Relaxed structures from a DFT study of these cases:
- H2O adsorbed on a full inhibitor layer of acetic acid (bound by AcOH + OH* → C2H3O2* + H2O; 3.4 per nm²) on amorphous WO3 with 4.1 OH per nm² (a model of tungsten's native oxide)
- the reaction C2H3O2* + H2O → AcOH + OH* at a full inhibitor layer of acetic acid (bound by AcOH + OH* → C2H3O2* + H2O; 3.4 per nm²) on amorphous WO3 with 4.1 OH per nm² (a model of tungsten's native oxide)

They can include metastable forms and reference structures, such as a clean host or a free molecule. Learned potentials proposed many of the starting structures, and made any amorphous part.

A slab (C10H16O80W24), relaxed in r2SCAN+rVV10 with the first 41 atoms held:
130
Lattice="13 0 0 -6.5 11.2583 0 0 0 30" pbc="T T F"
O 9.265 6.312 6
O 4.03 7.802 6.834
O 5.083 1.396 6.901
O 6.802 7.093 6.995
W 8.525 6.497 7.505
O 9.619 2.319 7.848
W 5.19 7.299 7.954
O -4.59 11.031 8.09
O 8.461 4.839 8.161
O -3.351 7.589 8.39
W 5.209 1.922 8.495
O -0.436 8.037 8.541
O 4.078 3.421 8.591
O 6.772 2.964 8.651
O 0 2.267 8.779
O 4.562 5.848 8.786
O 1.914 5.646 9.039
W 8.707 3.062 9.056
O 5.324 8.605 9.173
O 6.236 0.538 9.312
O -2.498 9.727 9.434
O 3.776 1.086 9.534
O 7.17 6.813 9.628
W -1.751 8.041 9.59
W 3.143 4.679 9.686
W -3.952 10.958 9.659
O -5.116 9.355 10.006
O -2.032 6.262 10.066
O 8.383 1.628 10.191
O 9.856 3.882 10.182
O 2.038 3.284 10.321
W 0.402 2.379 10.408
O 1.269 0.734 10.642
W 6.707 8.163 10.662
O -0.513 4.042 10.75
W 7.045 0.512 11.014
O 11.819 1.503 11.228
O 2.555 7.682 11.188
O 1.342 10.29 11.179
O 3.686 5.254 11.291
O -0.996 8.367 11.286
O 5.698 9.819 11.313
W -1.935 4.939 11.444
O 5.264 7.298 11.638
O 5.382 0.159 11.746
O -3.486 10.365 11.771
O 9.26 5.771 12.001
O 7.742 7.874 12.213
W 5.111 11.227 12.203
O -1.005 6.107 12.449
W 3.575 7.041 12.376
O 3.226 1.668 12.535
O 7.23 1.695 12.499
O 3.458 10.964 12.676
O 0.588 2.708 12.836
O 10.591 3.743 12.767
W 3.87 0.152 12.932
W -0.7 8.146 13.148
O 1.021 8.668 13.264
W 8.787 6.809 13.377
O -2.681 7.701 13.432
O 2.31 6.008 13.482
O 3.577 8.422 13.596
O -1.328 9.68 13.66
O 6.064 11.227 13.677
O 4.612 5.808 14.03
O 7.259 5.873 14.048
O 5.276 0.958 14.194
W 6.798 1.884 14.334
O 1.397 11.254 14.329
O 2.624 3.421 14.424
O 6.122 3.496 14.365
W 2.33 9.749 14.424
O 8.639 2.854 14.46
W 0.712 3.131 14.525
O -3.741 10.921 14.493
O 9.672 5.438 14.553
W 10.181 3.691 14.687
O -0.856 4.041 14.735
O 10.917 1.794 14.789
O -0.442 7.161 14.822
O 8.273 8.175 14.904
W 3.006 5.156 15.015
W 6.02 5.487 15.355
O 3.881 10.449 15.352
O 0.44 1.672 15.504
W -4.701 9.824 15.595
W 11.709 0.438 15.702
O 1.245 4.679 15.77
O 1.643 9.034 15.802
O 6.612 10.356 16.038
O 4.397 4.577 16.068
C -0.651 7.199 16.115
H -1.441 9.187 16.101
O 7.024 1.606 16.199
H 0.569 5.408 16.219
O 2.809 6.645 16.196
O 5.907 6.969 16.184
O 10.222 3.785 16.563
H -2.523 7.871 16.637
O 7.009 4.546 16.679
C -1.504 8.262 16.667
O -0.18 6.313 16.837
C 6.801 0.591 17.094
O -3.893 9.747 17.08
O -0.737 11.25 17.095
O 11.388 0.864 17.313
H 8.824 0.074 17.442
H 4.04 8.506 17.427
O -3.253 5.779 17.455
C 10.259 4.705 17.588
C 2.916 6.693 17.561
H -1.263 8.447 17.71
C 7.952 0.394 18.018
C 7.058 4.342 18.028
H 2.396 8.682 18.029
C 3.284 8.049 18.065
O 2.728 5.717 18.233
H 8.213 1.348 18.476
O 7.899 3.623 18.495
H -0.951 4.086 18.504
H 5.019 4.737 18.506
H 6.071 6.139 18.583
C -2.007 4.183 18.768
C 6.014 5.071 18.805
H 1.205 10.907 18.769
H 10.621 3.19 19.016
H 3.631 7.964 19.091
H -2.115 4.867 19.605
H 6.165 4.895 19.866

A slab (C10H18O81W24), relaxed in r2SCAN+rVV10 with the first 41 atoms held:
133
Lattice="13 0 0 -6.5 11.2583 0 0 0 30" pbc="T T F"
O 9.265 6.312 6
O 4.03 7.802 6.834
O 5.083 1.396 6.901
O 6.802 7.093 6.995
W 8.525 6.497 7.505
O 9.619 2.319 7.848
W 5.19 7.299 7.954
O -4.59 11.031 8.09
O 8.461 4.839 8.161
O -3.351 7.589 8.39
W 5.209 1.922 8.495
O -0.436 8.037 8.541
O 4.078 3.421 8.591
O 6.772 2.964 8.651
O 0 2.267 8.779
O 4.562 5.848 8.786
O 1.914 5.646 9.039
W 8.707 3.062 9.056
O 5.324 8.605 9.173
O 6.236 0.538 9.312
O -2.498 9.727 9.434
O 3.776 1.086 9.534
O 7.17 6.813 9.628
W -1.751 8.041 9.59
W 3.143 4.679 9.686
W -3.952 10.958 9.659
O -5.116 9.355 10.006
O -2.032 6.262 10.066
O 8.383 1.628 10.191
O 9.856 3.882 10.182
O 2.038 3.284 10.321
W 0.402 2.379 10.408
O 1.269 0.734 10.642
W 6.707 8.163 10.662
O -0.513 4.042 10.75
W 7.045 0.512 11.014
O 11.819 1.503 11.228
O 2.555 7.682 11.188
O 1.342 10.29 11.179
O 3.686 5.254 11.291
O -0.996 8.367 11.286
O 5.713 9.825 11.338
W -1.943 4.942 11.451
O 5.267 7.299 11.642
O 5.38 0.189 11.747
O -3.47 10.323 11.749
O 9.306 5.811 12.025
O 7.773 7.859 12.17
W 5.136 11.236 12.227
W 3.576 7.037 12.373
O 7.254 1.704 12.496
O -0.991 6.108 12.463
O 3.136 1.568 12.661
O 3.484 10.967 12.702
O 10.588 3.75 12.784
O 0.573 2.792 12.856
W 3.867 0.065 12.959
W -0.681 8.12 13.131
O 1.04 8.599 13.299
W 8.784 6.85 13.405
O 2.317 6.002 13.474
O -2.652 7.703 13.525
O 3.592 8.424 13.594
O -1.25 9.683 13.614
O 6.095 11.257 13.699
O 4.618 5.807 14.016
O 7.258 5.878 14.019
O 5.296 0.954 14.185
W 6.808 1.877 14.316
O 6.136 3.487 14.343
O 1.403 11.227 14.323
O 2.646 3.401 14.447
W 2.378 9.75 14.439
O 8.649 2.805 14.517
W 0.713 3.204 14.545
O -3.548 10.676 14.528
O 9.631 5.425 14.567
W 10.176 3.696 14.708
O 8.142 8.278 14.737
O 10.951 1.801 14.817
O -0.883 4.075 14.775
O -0.449 7.188 14.904
W 3.006 5.148 15.019
W 6.022 5.487 15.33
O 3.915 10.454 15.36
O 0.464 1.736 15.541
W 11.748 0.443 15.723
O 1.239 4.768 15.704
W -4.648 9.773 15.736
O 1.706 9.033 15.828
O 4.418 4.568 16.061
H -1.211 9.373 16.086
O 6.653 10.362 16.097
O 6.958 1.564 16.221
O 2.883 6.656 16.205
O 5.927 6.967 16.163
C -0.468 7.374 16.163
H 0.466 5.695 16.377
H 1.971 1.183 16.5
O 10.22 3.795 16.588
O 7.052 4.552 16.641
C -1.045 8.568 16.796
O 2.39 0.399 16.888
H 3.357 0.556 16.937
O -0.011 6.469 16.931
O 5.141 0.615 17.117
O -3.936 9.093 17.119
C 6.333 0.841 17.155
H -1.997 8.27 17.242
O 11.422 0.871 17.332
O -3.029 5.857 17.419
H 4.129 8.522 17.397
C -2.621 4.74 17.571
C 3.015 6.701 17.559
H -0.39 8.897 17.6
H 1.52 10.993 17.777
C 7.147 4.404 17.993
C 3.415 8.048 18.068
H 2.526 8.679 18.108
C 7.259 0.376 18.229
O 2.818 5.727 18.238
H -0.902 3.887 18.449
O 7.936 3.624 18.456
H 5.182 5.023 18.54
H 6.377 6.312 18.524
H 7.779 1.242 18.641
C -1.908 4.187 18.752
C 6.219 5.264 18.786
H 0.216 11.099 19.003
H 10.576 3.289 19.09
H 3.824 7.942 19.07
H -1.854 4.932 19.54
H 6.398 5.106 19.845

A slab (C10H16O80W24), relaxed in r2SCAN+rVV10 with the first 41 atoms held:
130
Lattice="13 0 0 -6.5 11.2583 0 0 0 30" pbc="T T F"
O 9.265 6.312 6
O 4.03 7.802 6.834
O 5.083 1.396 6.901
O 6.802 7.093 6.995
W 8.525 6.497 7.505
O 9.619 2.319 7.848
W 5.19 7.299 7.954
O -4.59 11.031 8.09
O 8.461 4.839 8.161
O -3.351 7.589 8.39
W 5.209 1.922 8.495
O -0.436 8.037 8.541
O 4.078 3.421 8.591
O 6.772 2.964 8.651
O 0 2.267 8.779
O 4.562 5.848 8.786
O 1.914 5.646 9.039
W 8.707 3.062 9.056
O 5.324 8.605 9.173
O 6.236 0.538 9.312
O -2.498 9.727 9.434
O 3.776 1.086 9.534
O 7.17 6.813 9.628
W -1.751 8.041 9.59
W 3.143 4.679 9.686
W -3.952 10.958 9.659
O -5.116 9.355 10.006
O -2.032 6.262 10.066
O 8.383 1.628 10.191
O 9.856 3.882 10.182
O 2.038 3.284 10.321
W 0.402 2.379 10.408
O 1.269 0.734 10.642
W 6.707 8.163 10.662
O -0.513 4.042 10.75
W 7.045 0.512 11.014
O 11.819 1.503 11.228
O 2.555 7.682 11.188
O 1.342 10.29 11.179
O 3.686 5.254 11.291
O -0.996 8.367 11.286
O 5.704 9.823 11.318
W -1.937 4.934 11.447
O 5.264 7.303 11.641
O 5.38 0.159 11.743
O -3.486 10.364 11.771
O 9.265 5.77 12
O 7.751 7.871 12.206
W 5.117 11.229 12.211
W 3.571 7.036 12.377
O 3.224 1.669 12.526
O 7.23 1.689 12.499
O -1.007 6.108 12.457
O 3.466 10.962 12.684
O 10.597 3.741 12.768
W 3.87 0.156 12.929
O 0.581 2.743 12.852
W -0.718 8.14 13.135
O 1 8.639 13.293
W 8.776 6.799 13.38
O 2.302 5.997 13.462
O -2.679 7.684 13.463
O 3.564 8.418 13.6
O -1.34 9.676 13.647
O 6.071 11.229 13.685
O 4.605 5.807 14.015
O 7.249 5.869 14.034
O 5.278 0.949 14.194
W 6.8 1.881 14.335
O 1.398 11.239 14.333
O 8.64 2.833 14.448
O 2.646 3.386 14.421
O 6.122 3.489 14.355
W 2.344 9.745 14.446
W 0.72 3.145 14.547
O -3.741 10.917 14.492
O 9.654 5.423 14.553
W 10.177 3.684 14.694
O 10.91 1.781 14.801
O -0.883 4.022 14.764
O -0.457 7.15 14.863
O 8.248 8.173 14.882
W 2.98 5.134 15.004
W 5.995 5.488 15.34
O 3.89 10.442 15.362
O 0.436 1.683 15.526
W -4.698 9.813 15.589
W 11.721 0.442 15.714
O 1.227 4.723 15.696
O 1.649 9.03 15.822
O 4.389 4.57 16.056
C -0.59 7.27 16.126
H -1.41 9.236 16.087
O 6.628 10.36 16.054
O 7.026 1.619 16.2
O 2.832 6.642 16.189
O 5.895 6.972 16.166
H 0.421 5.625 16.34
O 10.183 3.773 16.573
O 6.999 4.556 16.669
C -1.313 8.381 16.747
O -0.123 6.366 16.886
H -2.3 8 17.021
C 6.813 0.643 17.136
O -3.869 9.702 17.061
O 5.758 0.078 17.2
O 11.392 0.862 17.325
H 8.833 0.075 17.419
O -3.165 5.813 17.42
H 4.115 8.461 17.438
C 2.929 6.686 17.548
C 10.271 4.707 17.578
H -0.821 8.685 17.669
C 7.996 0.44 18.018
C 7.043 4.358 18.017
H 2.471 8.691 18.021
C 3.336 8.027 18.064
O 2.702 5.715 18.221
H 8.302 1.4 18.434
O 7.913 3.683 18.497
H -0.971 4.05 18.527
H 4.982 4.652 18.471
H 5.962 6.103 18.563
C -2.03 4.169 18.773
C 5.955 5.033 18.783
H 1.26 10.986 18.804
H 10.577 3.184 19.016
H 3.668 7.928 19.094
H -2.135 4.856 19.607
H 6.102 4.863 19.845

A slab (C8H14O79W24), relaxed in r2SCAN+rVV10 with the first 41 atoms held:
125
Lattice="13 0 0 -6.5 11.2583 0 0 0 30" pbc="T T F"
O 9.265 6.312 6
O 4.03 7.802 6.834
O 5.083 1.396 6.901
O 6.802 7.093 6.995
W 8.525 6.497 7.505
O 9.619 2.319 7.848
W 5.19 7.299 7.954
O -4.59 11.031 8.09
O 8.461 4.839 8.161
O -3.351 7.589 8.39
W 5.209 1.922 8.495
O -0.436 8.037 8.541
O 4.078 3.421 8.591
O 6.772 2.964 8.651
O 0 2.267 8.779
O 4.562 5.848 8.786
O 1.914 5.646 9.039
W 8.707 3.062 9.056
O 5.324 8.605 9.173
O 6.236 0.538 9.312
O -2.498 9.727 9.434
O 3.776 1.086 9.534
O 7.17 6.813 9.628
W -1.751 8.041 9.59
W 3.143 4.679 9.686
W -3.952 10.958 9.659
O -5.116 9.355 10.006
O -2.032 6.262 10.066
O 8.383 1.628 10.191
O 9.856 3.882 10.182
O 2.038 3.284 10.321
W 0.402 2.379 10.408
O 1.269 0.734 10.642
W 6.707 8.163 10.662
O -0.513 4.042 10.75
W 7.045 0.512 11.014
O 11.819 1.503 11.228
O 2.555 7.682 11.188
O 1.342 10.29 11.179
O 3.686 5.254 11.291
O -0.996 8.367 11.286
O 5.701 9.82 11.324
W -1.94 4.908 11.481
O 5.249 7.298 11.639
O 5.386 0.163 11.751
O -3.48 10.363 11.778
O 9.248 5.788 11.982
O 7.722 7.865 12.219
W 5.107 11.23 12.207
W 3.569 7.032 12.368
O 7.234 1.7 12.5
O -1.004 6.127 12.471
O 3.232 1.657 12.559
O 3.454 10.954 12.675
O 10.612 3.772 12.779
W 3.877 0.138 12.945
O 0.538 2.745 12.894
W -0.714 8.119 13.116
O 1.008 8.624 13.276
W 8.796 6.783 13.38
O 2.297 5.988 13.486
O -2.683 7.696 13.464
O 3.564 8.404 13.605
O -1.331 9.66 13.646
O 6.053 11.239 13.686
O 4.6 5.831 14.012
O 7.231 5.839 14.01
O 5.307 0.949 14.195
W 6.841 1.86 14.33
O 1.391 11.236 14.326
O 2.602 3.384 14.429
O 6.129 3.47 14.409
W 2.327 9.726 14.426
O 8.625 2.833 14.469
O -3.742 10.907 14.504
W 0.674 3.148 14.584
O 9.622 5.468 14.585
O 10.896 1.797 14.812
O -0.915 4.041 14.834
W 10.145 3.7 14.888
O -0.413 7.125 14.861
O 8.233 8.169 14.904
W 2.94 5.123 15.025
W 5.952 5.442 15.251
O 3.868 10.436 15.34
O 0.413 1.677 15.552
W -4.729 9.817 15.591
W 11.686 0.44 15.71
O 1.229 4.719 15.758
O 1.645 9.015 15.808
O 4.381 4.52 16.027
O 6.589 10.347 16.039
C -0.725 7.167 16.091
H -1.629 9.083 16.107
O 7.044 1.553 16.236
O 2.867 6.628 16.221
O 5.955 6.837 16.232
H 0.393 5.632 16.408
H -2.689 7.69 16.42
O 10.042 3.75 16.622
O 7.123 4.492 16.632
C -1.705 8.125 16.614
O -0.225 6.327 16.904
O -0.727 11.086 16.899
C 6.78 0.469 17.024
O -3.928 9.725 17.083
O 11.341 0.824 17.327
H 4.223 8.552 17.268
H 8.804 0.06 17.532
C 3.161 6.725 17.549
H 9.012 3.687 17.649
H -1.595 8.259 17.685
C 7.115 3.968 17.78
H 2.612 8.725 17.949
C 7.85 0.229 18.038
H 5.242 3.051 18.002
C 3.515 8.113 17.97
O 8.216 3.594 18.315
O 3.124 5.761 18.268
C 5.868 3.762 18.546
H 5.289 4.686 18.592
H 7.988 1.118 18.655
H 1.091 10.633 18.656
H 3.927 8.09 18.974
H 6.092 3.386 19.54
